Relaxed structures from a DFT study of these cases:
- the reaction Hf(NMe2)4 → Hf(NMe2)3* + NMe2* (Hf(NMe2)4 = tetrakis(dimethylamido)hafnium) at a full inhibitor layer of pyridine (bound by pyridine → pyridine*; 2.5 per nm²) on bare Ru(0001)
- tetrakis(dimethylamido)hafnium adsorbed on a full inhibitor layer of pyridine (bound by pyridine → pyridine*; 2.5 per nm²), less one molecule per cell, on bare Ru(0001)
- the reaction Hf(NMe2)4 → C8H23HfN4* + H* (by C-H scission; Hf(NMe2)4 = tetrakis(dimethylamido)hafnium) at a full inhibitor layer of pyridine (bound by pyridine → pyridine*; 2.5 per nm²), less one molecule per cell, on bare Ru(0001)
- tetrakis(dimethylamido)hafnium adsorbed on a full inhibitor layer of pyridine (bound by pyridine → pyridine*; 2.5 per nm²) on bare Ru(0001)
- the reaction Hf(NMe2)4 → C8H23HfN4* + H* (by C-H scission; Hf(NMe2)4 = tetrakis(dimethylamido)hafnium) at a full inhibitor layer of pyridine (bound by pyridine → pyridine*; 2.5 per nm²) on bare Ru(0001)

They can include metastable forms and reference structures, such as a clean host or a free molecule. Learned potentials proposed many of the starting structures, and made any amorphous part.

A slab (C28H44HfN8Ru100), relaxed in r2SCAN+rVV10 with the first 50 atoms held:
181
Lattice="13.485 0 0 -6.7425 11.6784 0 0 0 30" pbc="T T F"
Ru 0 1.557 6
Ru 2.697 1.557 6
Ru 5.394 1.557 6
Ru 8.091 1.557 6
Ru 10.788 1.557 6
Ru -1.349 3.893 6
Ru 1.348 3.893 6
Ru 4.045 3.893 6
Ru 6.742 3.893 6
Ru 9.439 3.893 6
Ru -2.697 6.229 6
Ru 0 6.229 6
Ru 2.697 6.229 6
Ru 5.394 6.229 6
Ru 8.091 6.229 6
Ru -4.046 8.564 6
Ru -1.349 8.564 6
Ru 1.348 8.564 6
Ru 4.045 8.564 6
Ru 6.742 8.564 6
Ru -5.394 10.9 6
Ru -2.697 10.9 6
Ru 0 10.9 6
Ru 2.697 10.9 6
Ru 5.394 10.9 6
Ru 1.348 0.779 8.126
Ru 4.045 0.779 8.126
Ru 6.742 0.779 8.126
Ru 9.439 0.779 8.126
Ru 12.136 0.779 8.126
Ru 0 3.114 8.126
Ru 2.697 3.114 8.126
Ru 5.394 3.114 8.126
Ru 8.091 3.114 8.126
Ru 10.788 3.114 8.126
Ru -1.349 5.45 8.126
Ru 1.348 5.45 8.126
Ru 4.045 5.45 8.126
Ru 6.742 5.45 8.126
Ru 9.439 5.45 8.126
Ru -2.697 7.786 8.126
Ru 0 7.786 8.126
Ru 2.697 7.786 8.126
Ru 5.394 7.786 8.126
Ru 8.091 7.786 8.126
Ru -4.046 10.121 8.126
Ru -1.349 10.121 8.126
Ru 1.348 10.121 8.126
Ru 4.045 10.121 8.126
Ru 6.742 10.121 8.126
Ru 8.095 1.561 10.227
Ru 1.343 3.891 10.245
Ru 6.748 3.89 10.236
Ru 9.439 3.894 10.243
Ru -2.695 6.214 10.249
Ru -0.003 6.217 10.228
Ru 5.392 6.23 10.235
Ru -4.04 8.563 10.24
Ru -1.357 8.557 10.244
Ru 1.359 8.562 10.245
Ru 4.045 8.559 10.242
Ru 6.745 8.568 10.25
Ru 2.692 10.894 10.235
Ru 5.401 10.888 10.246
Ru 2.712 1.55 10.26
Ru 0.001 1.557 10.263
Ru 5.394 1.564 10.252
Ru 10.79 1.551 10.254
Ru -1.349 3.891 10.251
Ru 4.037 3.896 10.257
Ru 2.7 6.232 10.257
Ru 8.098 6.226 10.259
Ru -5.395 10.891 10.258
Ru -2.697 10.912 10.272
Ru -0.003 10.886 10.261
Ru 6.761 0.705 12.343
Ru 1.345 0.798 12.289
Ru 9.452 0.788 12.278
Ru 12.148 0.778 12.308
Ru 0.018 3.095 12.306
Ru 2.656 3.144 12.293
Ru 10.768 3.086 12.294
Ru 1.342 5.414 12.274
Ru 4.022 5.446 12.292
Ru 6.756 5.444 12.279
Ru 9.42 5.411 12.291
Ru -2.663 7.746 12.316
Ru -0.002 7.765 12.253
Ru 5.409 7.783 12.33
Ru 8.083 7.761 12.349
Ru -1.313 10.085 12.292
Ru 1.343 10.07 12.292
Ru 6.742 10.17 12.294
Ru 4.075 0.823 12.386
Ru 8.078 3.106 12.351
Ru 5.353 3.17 12.356
Ru -1.331 5.413 12.392
Ru 2.625 7.759 12.414
Ru 4.056 10.146 12.385
Ru -4.049 10.159 12.365
H 12.135 2.302 13.372
C -2.766 9.212 14.343
C 6.088 0.584 14.402
C 7.359 1.242 14.417
C 4.963 2.68 14.417
C 7.481 2.695 14.426
C -4.05 7.234 14.376
C 4.022 7.206 14.378
N -2.806 7.835 14.395
N 5.096 8.06 14.409
C 4.781 9.43 14.432
H 1.193 0.694 14.499
C 6.206 3.391 14.452
C 8.211 7.956 14.501
C 2.354 8.998 14.453
C -5.193 9.393 14.455
C 3.456 9.939 14.506
C -3.92 10.041 14.5
N 4.832 1.256 14.571
N -1.307 5.364 14.558
H 4.272 6.154 14.56
H 9.448 6.169 14.625
H -0.121 7.047 14.627
C 2.662 7.601 14.557
H -1.782 9.623 14.587
H 4.061 3.217 14.712
H 10.914 3.739 14.731
H 8.209 0.663 14.775
H 6.194 4.422 14.801
H 1.372 9.335 14.785
H 7.431 9.967 14.774
H 5.576 10.067 14.797
H -0.668 11.248 14.785
H 7.324 7.489 14.91
H 3.295 10.919 14.941
H -3.81 11.031 14.922
H 8.287 3.122 15.019
H 1.96 6.884 14.965
H 0.6 3.516 15.093
C -0.593 6.281 15.239
C -1.968 4.449 15.292
C 1.63 3.319 15.389
C 1.058 1.093 15.536
H 2.297 4.17 15.472
H 0.025 1.451 15.585
N 2.025 2.144 15.746
H 4.266 4.827 16.124
H 1.227 0.27 16.226
C -0.448 6.272 16.614
Hf 4.198 1.56 16.707
C -1.895 4.385 16.674
H 0.798 11.309 16.886
H 0.161 7.034 17.086
H -2.758 10.005 17.052
H 8.024 1.962 17.193
H 11.033 3.615 17.194
C 4.184 4.751 17.209
H -0.84 10.696 17.153
N 6.101 1.105 17.383
C -1.104 5.299 17.357
H 3.278 5.303 17.514
C -0.117 11.442 17.491
N 4.154 3.376 17.629
H 5.044 5.29 17.637
H -4.422 9.866 17.597
N 3.127 0.133 17.719
H 6.743 3.077 17.702
C 7.109 2.054 17.801
C -3.466 10.377 17.795
H -1.01 5.262 18.436
H 1.141 0.081 18.455
H 1.926 1.662 18.537
H 0.149 11.19 18.53
C 2.102 0.587 18.64
H -3.118 10.047 18.787
H 7.407 1.89 18.85
C 4.161 3.272 19.077
H 4.216 2.226 19.396
H 3.258 3.714 19.528
H 5.033 3.785 19.509
H 2.372 0.388 19.689

A slab (C23H39HfN7Ru100), relaxed in r2SCAN+rVV10 with the first 50 atoms held:
170
Lattice="13.485 0 0 -6.7425 11.6784 0 0 0 27.5" pbc="T T F"
Ru 0 1.557 6
Ru 2.697 1.557 6
Ru 5.394 1.557 6
Ru 8.091 1.557 6
Ru 10.788 1.557 6
Ru -1.349 3.893 6
Ru 1.348 3.893 6
Ru 4.045 3.893 6
Ru 6.742 3.893 6
Ru 9.439 3.893 6
Ru -2.697 6.229 6
Ru 0 6.229 6
Ru 2.697 6.229 6
Ru 5.394 6.229 6
Ru 8.091 6.229 6
Ru -4.046 8.564 6
Ru -1.349 8.564 6
Ru 1.348 8.564 6
Ru 4.045 8.564 6
Ru 6.742 8.564 6
Ru -5.394 10.9 6
Ru -2.697 10.9 6
Ru 0 10.9 6
Ru 2.697 10.9 6
Ru 5.394 10.9 6
Ru 1.348 0.779 8.126
Ru 4.045 0.779 8.126
Ru 6.742 0.779 8.126
Ru 9.439 0.779 8.126
Ru 12.136 0.779 8.126
Ru 0 3.114 8.126
Ru 2.697 3.114 8.126
Ru 5.394 3.114 8.126
Ru 8.091 3.114 8.126
Ru 10.788 3.114 8.126
Ru -1.349 5.45 8.126
Ru 1.348 5.45 8.126
Ru 4.045 5.45 8.126
Ru 6.742 5.45 8.126
Ru 9.439 5.45 8.126
Ru -2.697 7.786 8.126
Ru 0 7.786 8.126
Ru 2.697 7.786 8.126
Ru 5.394 7.786 8.126
Ru 8.091 7.786 8.126
Ru -4.046 10.121 8.126
Ru -1.349 10.121 8.126
Ru 1.348 10.121 8.126
Ru 4.045 10.121 8.126
Ru 6.742 10.121 8.126
Ru -0.006 1.545 10.25
Ru 2.7 1.549 10.223
Ru 10.804 1.568 10.248
Ru -1.355 3.883 10.237
Ru 1.347 3.901 10.247
Ru 4.055 3.881 10.231
Ru -2.714 6.244 10.236
Ru 0.017 6.23 10.234
Ru 2.69 6.209 10.24
Ru 5.382 6.22 10.243
Ru 8.083 6.214 10.249
Ru -4.046 8.57 10.228
Ru -1.354 8.566 10.248
Ru 6.735 8.576 10.225
Ru -5.401 10.886 10.241
Ru 2.697 10.888 10.245
Ru 5.416 1.564 10.275
Ru 8.078 1.57 10.254
Ru 6.737 3.866 10.265
Ru 9.448 3.877 10.258
Ru 1.354 8.556 10.257
Ru 4.037 8.559 10.255
Ru -2.679 10.904 10.253
Ru 0.002 10.919 10.275
Ru 5.397 10.898 10.255
Ru 2.683 3.095 12.24
Ru 12.179 0.75 12.29
Ru 1.36 0.779 12.26
Ru 4.058 0.786 12.27
Ru 9.474 0.794 12.277
Ru 8.065 3.148 12.323
Ru 4.063 5.437 12.289
Ru 6.726 5.412 12.291
Ru 9.399 5.429 12.273
Ru -1.407 5.495 12.308
Ru 5.421 7.748 12.275
Ru 8.043 7.73 12.32
Ru -2.729 7.822 12.335
Ru -0.004 7.796 12.283
Ru -1.333 10.13 12.286
Ru 1.333 10.101 12.27
Ru -4.018 10.192 12.345
Ru 0.012 3.066 12.358
Ru 10.805 3.127 12.364
Ru 1.308 5.438 12.374
Ru 2.663 7.811 12.434
Ru 4.061 10.101 12.352
Ru 6.785 10.124 12.374
Ru 6.834 0.76 12.481
Ru 5.339 3.146 12.48
H 4.07 6.934 13.302
H 9.534 0.257 14.193
C 2.929 8.507 14.338
H 2.826 2.169 14.386
C -2.044 3.623 14.434
C -1.928 5.082 14.447
N 0.561 5.073 14.378
C -0.666 5.736 14.397
C 8.956 7.498 14.361
N -3.275 8.107 14.385
C -3.331 9.498 14.419
N 3.76 9.583 14.371
C 7.654 9.631 14.425
C -0.754 2.951 14.497
C 0.462 3.682 14.46
C 7.708 8.176 14.464
C -4.522 10.272 14.495
N 7.415 0.484 14.607
N 4.719 3.138 14.613
H 8.973 6.441 14.606
H 4.179 1.09 14.699
H 9.016 1.89 14.745
H -0.618 6.789 14.679
H -2.399 9.969 14.717
H 1.081 10.084 14.651
H 1.361 3.203 14.821
H 3.257 4.672 14.828
H -2.754 5.669 14.825
C 8.813 0.815 14.866
H -0.713 1.934 14.879
H 6.851 7.641 14.859
H -4.459 11.276 14.903
C 3.77 2.085 14.954
H 10.643 3.206 15.046
H 4.93 5.208 14.983
H 6.85 10.103 14.988
H -0.592 10.517 14.96
Hf 6.652 2.419 15.134
C 0.433 10.828 15.141
C 4.248 4.392 15.215
H 7.006 5.492 15.221
H 1.876 7.052 15.518
C 2.525 7.922 15.549
C 4.204 10.091 15.53
H 4.85 10.96 15.45
H 9.12 0.494 15.87
H 3.536 2.095 16.026
N 7.844 3.777 16.096
C 7.454 5.17 16.168
H 0.649 10.793 16.217
H 4.17 4.284 16.308
H -1.647 11.535 16.349
H 8.322 5.812 16.357
C 2.988 8.436 16.75
C 3.843 9.541 16.747
H 9.772 4.026 16.931
N 5.94 1.697 16.968
H 6.733 5.373 16.978
H 9.069 2.407 17.126
C 8.837 3.473 17.105
C 5.222 0.468 17.24
H 4.214 0.668 17.639
H 2.691 7.981 17.689
H 4.224 9.967 17.666
H 6.329 3.495 18.005
H -1.005 11.532 17.995
H 8.488 3.745 18.113
C 5.865 2.524 18.159
H 4.817 2.697 18.457
H 6.356 2.042 19.019

A slab (C23H39HfN7Ru100), relaxed in r2SCAN+rVV10 with the first 50 atoms held:
170
Lattice="13.485 0 0 -6.7425 11.6784 0 0 0 27.5" pbc="T T F"
Ru 0 1.557 6
Ru 2.697 1.557 6
Ru 5.394 1.557 6
Ru 8.091 1.557 6
Ru 10.788 1.557 6
Ru -1.349 3.893 6
Ru 1.348 3.893 6
Ru 4.045 3.893 6
Ru 6.742 3.893 6
Ru 9.439 3.893 6
Ru -2.697 6.229 6
Ru 0 6.229 6
Ru 2.697 6.229 6
Ru 5.394 6.229 6
Ru 8.091 6.229 6
Ru -4.046 8.564 6
Ru -1.349 8.564 6
Ru 1.348 8.564 6
Ru 4.045 8.564 6
Ru 6.742 8.564 6
Ru -5.394 10.9 6
Ru -2.697 10.9 6
Ru 0 10.9 6
Ru 2.697 10.9 6
Ru 5.394 10.9 6
Ru 1.348 0.779 8.126
Ru 4.045 0.779 8.126
Ru 6.742 0.779 8.126
Ru 9.439 0.779 8.126
Ru 12.136 0.779 8.126
Ru 0 3.114 8.126
Ru 2.697 3.114 8.126
Ru 5.394 3.114 8.126
Ru 8.091 3.114 8.126
Ru 10.788 3.114 8.126
Ru -1.349 5.45 8.126
Ru 1.348 5.45 8.126
Ru 4.045 5.45 8.126
Ru 6.742 5.45 8.126
Ru 9.439 5.45 8.126
Ru -2.697 7.786 8.126
Ru 0 7.786 8.126
Ru 2.697 7.786 8.126
Ru 5.394 7.786 8.126
Ru 8.091 7.786 8.126
Ru -4.046 10.121 8.126
Ru -1.349 10.121 8.126
Ru 1.348 10.121 8.126
Ru 4.045 10.121 8.126
Ru 6.742 10.121 8.126
Ru -0.003 1.548 10.236
Ru 2.701 1.552 10.233
Ru 10.787 1.562 10.232
Ru -1.358 3.88 10.236
Ru 1.356 3.897 10.239
Ru -2.716 6.225 10.237
Ru 0.012 6.225 10.221
Ru -4.047 8.572 10.245
Ru -1.352 8.566 10.239
Ru 4.048 8.559 10.24
Ru 6.747 8.561 10.243
Ru -2.689 10.896 10.247
Ru 5.396 1.561 10.258
Ru 8.093 1.554 10.26
Ru 4.052 3.893 10.267
Ru 6.74 3.887 10.266
Ru 9.449 3.887 10.257
Ru 2.699 6.223 10.254
Ru 5.393 6.224 10.259
Ru 8.08 6.226 10.256
Ru 1.351 8.57 10.251
Ru -5.39 10.887 10.256
Ru 0 10.902 10.263
Ru 2.693 10.892 10.257
Ru 5.391 10.887 10.272
Ru 1.359 0.779 12.267
Ru 4.053 0.82 12.294
Ru 6.744 0.769 12.303
Ru 9.436 0.801 12.289
Ru 12.149 0.77 12.278
Ru 0.014 3.048 12.321
Ru 2.737 3.095 12.292
Ru 5.398 3.104 12.311
Ru 8.1 3.098 12.32
Ru 4.039 5.402 12.309
Ru 6.723 5.422 12.318
Ru 9.415 5.443 12.274
Ru -1.387 5.459 12.31
Ru -2.684 7.776 12.303
Ru -0.006 7.783 12.264
Ru 5.402 7.772 12.322
Ru -1.304 10.125 12.306
Ru 1.319 10.144 12.325
Ru 6.755 10.175 12.288
Ru 10.812 3.093 12.385
Ru 1.319 5.406 12.351
Ru 2.635 7.759 12.367
Ru 8.102 7.777 12.376
Ru 4.046 10.143 12.369
Ru -4.06 10.184 12.418
C 3.87 7.175 14.337
H 8.185 3.448 14.426
C -1.888 3.497 14.438
C 0.616 3.644 14.404
N 0.661 5.035 14.361
C -0.591 5.654 14.39
C -4.225 7.46 14.4
N -2.888 7.863 14.386
N 5.05 7.898 14.395
C -2.657 9.217 14.359
C 2.475 9.18 14.422
C 4.922 9.279 14.435
C -0.572 2.869 14.474
C -1.827 4.955 14.454
H 6.592 5.35 14.537
H 3.988 6.105 14.548
C 2.573 7.752 14.511
C 8.164 8.355 14.506
H -1.614 9.507 14.544
C -5.026 9.78 14.491
C 3.682 9.964 14.521
C -3.67 10.203 14.551
H 1.557 3.175 14.672
H 9.11 6.424 14.699
H -0.587 6.702 14.689
H 1.531 9.653 14.703
H 5.821 9.804 14.738
H -0.487 1.851 14.844
H -2.668 5.507 14.847
H -5.779 10.479 14.84
H 1.769 7.136 14.899
H 7.228 8.003 14.924
H 3.64 10.964 14.939
H -3.391 11.181 14.918
H 10.824 3.029 15.047
H 5.847 0.943 15.337
H 2.844 1.635 15.317
H 7.379 0.11 15.55
H 3.12 4.306 15.501
C 8.193 3.475 15.558
C 6.662 5.268 15.663
H 9.023 4.154 15.814
H 8.438 2.463 15.891
C 6.409 0.302 16.037
H 5.709 5.632 16.048
H 7.448 5.971 15.972
N 6.942 3.927 16.066
H -0.875 11.024 16.098
C 2.959 1.687 16.417
C 3.221 4.084 16.575
H 3.384 0.738 16.754
H 1.951 1.776 16.85
N 3.806 2.781 16.823
H 2.222 4.173 17.026
H 3.841 4.875 17.019
N 6.553 0.928 17.337
Hf 5.763 2.783 17.332
H 1.562 11.568 17.894
C 7.296 0.118 18.271
H 0.054 10.835 18.461
H 8.004 3.636 18.925
H 7.399 0.639 19.225
N 5.914 3.606 19.178
H 3.897 3.762 19.715
C 7.243 3.937 19.654
H 7.361 5.018 19.823
C 4.885 4.008 20.11
H 4.915 5.091 20.306
H 7.474 3.428 20.601
H 4.997 3.501 21.079

A slab (C23H39HfN7Ru100), relaxed in r2SCAN+rVV10 with the first 50 atoms held:
170
Lattice="13.485 0 0 -6.7425 11.6784 0 0 0 27.5" pbc="T T F"
Ru 0 1.557 6
Ru 2.697 1.557 6
Ru 5.394 1.557 6
Ru 8.091 1.557 6
Ru 10.788 1.557 6
Ru -1.349 3.893 6
Ru 1.348 3.893 6
Ru 4.045 3.893 6
Ru 6.742 3.893 6
Ru 9.439 3.893 6
Ru -2.697 6.229 6
Ru 0 6.229 6
Ru 2.697 6.229 6
Ru 5.394 6.229 6
Ru 8.091 6.229 6
Ru -4.046 8.564 6
Ru -1.349 8.564 6
Ru 1.348 8.564 6
Ru 4.045 8.564 6
Ru 6.742 8.564 6
Ru -5.394 10.9 6
Ru -2.697 10.9 6
Ru 0 10.9 6
Ru 2.697 10.9 6
Ru 5.394 10.9 6
Ru 1.348 0.779 8.126
Ru 4.045 0.779 8.126
Ru 6.742 0.779 8.126
Ru 9.439 0.779 8.126
Ru 12.136 0.779 8.126
Ru 0 3.114 8.126
Ru 2.697 3.114 8.126
Ru 5.394 3.114 8.126
Ru 8.091 3.114 8.126
Ru 10.788 3.114 8.126
Ru -1.349 5.45 8.126
Ru 1.348 5.45 8.126
Ru 4.045 5.45 8.126
Ru 6.742 5.45 8.126
Ru 9.439 5.45 8.126
Ru -2.697 7.786 8.126
Ru 0 7.786 8.126
Ru 2.697 7.786 8.126
Ru 5.394 7.786 8.126
Ru 8.091 7.786 8.126
Ru -4.046 10.121 8.126
Ru -1.349 10.121 8.126
Ru 1.348 10.121 8.126
Ru 4.045 10.121 8.126
Ru 6.742 10.121 8.126
Ru -0.006 1.55 10.24
Ru 2.701 1.551 10.237
Ru 10.786 1.564 10.239
Ru -1.359 3.88 10.242
Ru 1.356 3.893 10.238
Ru -2.714 6.226 10.235
Ru 0.011 6.224 10.221
Ru 5.392 6.221 10.25
Ru -4.047 8.571 10.249
Ru -1.354 8.566 10.241
Ru 4.048 8.561 10.237
Ru 6.75 8.56 10.246
Ru -2.691 10.898 10.248
Ru 5.395 1.557 10.257
Ru 8.09 1.557 10.253
Ru 4.05 3.893 10.265
Ru 6.743 3.889 10.259
Ru 9.449 3.886 10.257
Ru 2.698 6.224 10.251
Ru 8.08 6.227 10.253
Ru 1.35 8.572 10.251
Ru -5.391 10.886 10.259
Ru -0.001 10.902 10.26
Ru 2.691 10.892 10.255
Ru 5.39 10.886 10.274
Ru 1.353 0.776 12.269
Ru 4.053 0.819 12.297
Ru 6.736 0.778 12.302
Ru 9.43 0.813 12.297
Ru 12.152 0.77 12.28
Ru 0.014 3.051 12.331
Ru 2.735 3.09 12.294
Ru 5.414 3.111 12.306
Ru 8.094 3.109 12.302
Ru 1.322 5.411 12.344
Ru 4.048 5.406 12.304
Ru 6.729 5.413 12.299
Ru 9.401 5.432 12.28
Ru -1.387 5.458 12.313
Ru -2.684 7.775 12.307
Ru -0.002 7.783 12.266
Ru 5.405 7.76 12.325
Ru -1.302 10.123 12.306
Ru 1.313 10.143 12.321
Ru 6.755 10.173 12.291
Ru 10.797 3.093 12.403
Ru 2.645 7.758 12.353
Ru 8.103 7.769 12.386
Ru 4.041 10.146 12.36
Ru -4.063 10.184 12.428
C 3.851 7.191 14.336
C -1.832 3.532 14.445
C 0.671 3.679 14.415
N 0.712 5.071 14.366
C -0.541 5.685 14.389
C -4.212 7.457 14.419
N -2.877 7.864 14.391
N 5.065 7.86 14.399
C -2.646 9.218 14.367
C 5.001 9.24 14.425
C 2.557 9.267 14.415
C -0.517 2.902 14.491
C -1.776 4.988 14.466
C 2.583 7.833 14.496
C 8.177 8.352 14.521
C -5.013 9.778 14.505
C 3.797 9.987 14.516
H 3.918 6.124 14.563
H -1.603 9.503 14.553
C -3.658 10.205 14.563
H 1.616 3.215 14.69
H 9.123 6.426 14.727
H -0.538 6.737 14.675
H 5.924 9.729 14.712
H 1.638 9.786 14.694
H -0.433 1.887 14.867
H -2.618 5.538 14.861
H 1.751 7.266 14.896
H 7.247 7.991 14.946
H -5.763 10.478 14.856
H 3.814 10.989 14.926
H -3.381 11.182 14.936
H 8.699 0.801 14.96
H 10.863 3.061 15.03
H 3.721 4.035 15.003
H 6.899 3.598 15.092
H -0.193 11.203 15.075
H 8.51 4.279 15.254
H 7.072 5.338 15.299
H 3.129 1.635 15.449
C 7.477 4.364 15.639
C 8.605 0.947 16.06
C 3.915 4.126 16.091
H 4.679 4.897 16.227
C -0.17 11.382 16.168
H 9.089 1.898 16.302
H 9.174 0.139 16.548
N 7.227 0.95 16.479
C 3.346 1.849 16.513
H -1.208 11.379 16.517
H 2.984 4.484 16.557
H 0.337 10.521 16.638
N 4.356 2.871 16.651
H 3.661 0.913 16.988
H 2.398 2.151 16.986
N 7.391 4.177 17.07
Hf 6.248 2.533 17.34
H 9.228 5.097 17.547
H 7.821 6.168 17.615
C 8.16 5.14 17.814
H 8.069 4.952 18.884
N 6.093 2.121 19.324
H 7.949 1.135 19.376
H 4.203 2.98 19.626
C 7.121 1.392 20.042
C 4.979 2.456 20.187
H 6.732 0.455 20.468
H 4.528 1.555 20.631
H 7.53 1.983 20.874
H 5.292 3.103 21.02

A slab (C23H39HfN7Ru100), relaxed in r2SCAN+rVV10 with the first 50 atoms held:
170
Lattice="13.485 0 0 -6.7425 11.6784 0 0 0 27.5" pbc="T T F"
Ru 0 1.557 6
Ru 2.697 1.557 6
Ru 5.394 1.557 6
Ru 8.091 1.557 6
Ru 10.788 1.557 6
Ru -1.349 3.893 6
Ru 1.348 3.893 6
Ru 4.045 3.893 6
Ru 6.742 3.893 6
Ru 9.439 3.893 6
Ru -2.697 6.229 6
Ru 0 6.229 6
Ru 2.697 6.229 6
Ru 5.394 6.229 6
Ru 8.091 6.229 6
Ru -4.046 8.564 6
Ru -1.349 8.564 6
Ru 1.348 8.564 6
Ru 4.045 8.564 6
Ru 6.742 8.564 6
Ru -5.394 10.9 6
Ru -2.697 10.9 6
Ru 0 10.9 6
Ru 2.697 10.9 6
Ru 5.394 10.9 6
Ru 1.348 0.779 8.126
Ru 4.045 0.779 8.126
Ru 6.742 0.779 8.126
Ru 9.439 0.779 8.126
Ru 12.136 0.779 8.126
Ru 0 3.114 8.126
Ru 2.697 3.114 8.126
Ru 5.394 3.114 8.126
Ru 8.091 3.114 8.126
Ru 10.788 3.114 8.126
Ru -1.349 5.45 8.126
Ru 1.348 5.45 8.126
Ru 4.045 5.45 8.126
Ru 6.742 5.45 8.126
Ru 9.439 5.45 8.126
Ru -2.697 7.786 8.126
Ru 0 7.786 8.126
Ru 2.697 7.786 8.126
Ru 5.394 7.786 8.126
Ru 8.091 7.786 8.126
Ru -4.046 10.121 8.126
Ru -1.349 10.121 8.126
Ru 1.348 10.121 8.126
Ru 4.045 10.121 8.126
Ru 6.742 10.121 8.126
Ru -0.007 1.549 10.238
Ru 2.702 1.551 10.234
Ru 10.787 1.564 10.239
Ru -1.36 3.879 10.243
Ru 1.355 3.893 10.236
Ru -2.716 6.224 10.238
Ru 0.01 6.225 10.219
Ru -4.046 8.57 10.247
Ru -1.354 8.565 10.241
Ru 4.049 8.56 10.237
Ru 6.748 8.56 10.243
Ru -2.69 10.898 10.244
Ru 5.395 1.558 10.259
Ru 8.091 1.558 10.257
Ru 4.051 3.894 10.264
Ru 6.743 3.888 10.264
Ru 9.448 3.886 10.258
Ru 2.701 6.223 10.252
Ru 5.393 6.221 10.255
Ru 8.08 6.226 10.26
Ru 1.349 8.571 10.251
Ru -5.391 10.886 10.256
Ru 0 10.9 10.259
Ru 2.691 10.89 10.253
Ru 5.39 10.887 10.272
Ru 1.354 0.778 12.266
Ru 4.048 0.819 12.292
Ru 6.744 0.776 12.303
Ru 9.433 0.811 12.294
Ru 12.15 0.767 12.28
Ru 0.012 3.049 12.328
Ru 2.733 3.091 12.29
Ru 5.41 3.107 12.308
Ru 8.097 3.098 12.308
Ru 1.325 5.41 12.338
Ru 4.041 5.402 12.308
Ru 6.732 5.406 12.324
Ru 9.407 5.427 12.283
Ru -1.387 5.456 12.314
Ru -2.685 7.776 12.307
Ru -0.006 7.782 12.265
Ru 5.402 7.762 12.321
Ru -1.305 10.121 12.303
Ru 1.316 10.14 12.32
Ru 6.755 10.172 12.289
Ru 10.795 3.088 12.409
Ru 2.641 7.758 12.36
Ru 8.103 7.778 12.373
Ru 4.04 10.144 12.358
Ru -4.061 10.187 12.424
C 3.844 7.162 14.332
C -1.795 3.537 14.441
C 0.707 3.69 14.406
N 0.744 5.081 14.367
C -0.511 5.692 14.386
C -4.218 7.48 14.407
N 5.053 7.84 14.395
N -2.883 7.887 14.39
C -2.657 9.244 14.362
C 2.534 9.228 14.405
C 4.98 9.22 14.426
C -0.479 2.91 14.485
C -1.746 4.994 14.464
C 2.572 7.796 14.499
C 8.169 8.373 14.501
H -1.615 9.53 14.548
C -5.027 9.799 14.487
C 3.77 9.961 14.508
H 3.914 6.089 14.557
C -3.672 10.229 14.557
H 1.654 3.225 14.67
H 6.79 5.365 14.657
H 9.117 6.447 14.704
H -0.511 6.745 14.672
H 1.609 9.74 14.682
H 5.898 9.713 14.719
H -5.781 10.496 14.837
H -0.393 1.896 14.863
H -2.586 5.545 14.86
H 1.746 7.222 14.899
H 7.236 8.013 14.918
H 3.78 10.956 14.933
H -3.401 11.208 14.93
H -0.463 11.407 14.938
H 10.906 3.058 15.026
H 8.648 0.556 15.11
H 4.948 2.653 15.247
H 9.004 4.278 15.208
H 3.569 3.677 15.645
H 3.413 1.903 15.665
C 6.597 5.353 15.768
C 4.081 2.742 15.927
H 5.517 5.281 15.899
C -0.505 11.488 16.045
H 6.927 6.331 16.144
C 8.484 0.582 16.207
H 5.199 0.004 16.325
C 8.708 4.362 16.269
N 7.274 4.271 16.412
N 7.104 0.852 16.528
H -0.226 10.501 16.453
H 9.147 1.349 16.618
H 2.067 11.291 16.618
H 9.098 5.314 16.663
H 9.212 3.559 16.819
Hf 6.498 2.628 17.347
N 4.486 2.724 17.317
H 2.678 1.972 18.1
H 2.8 3.737 18.08
C 3.376 2.812 18.232
N 7.207 2.667 19.251
H 3.735 2.799 19.261
H 7.568 4.734 19.298
H 7.043 0.591 19.529
C 7.675 3.855 19.938
C 7.374 1.482 20.069
H 8.735 3.768 20.219
H 8.426 1.329 20.354
H 7.109 4.039 20.863
H 6.792 1.548 21
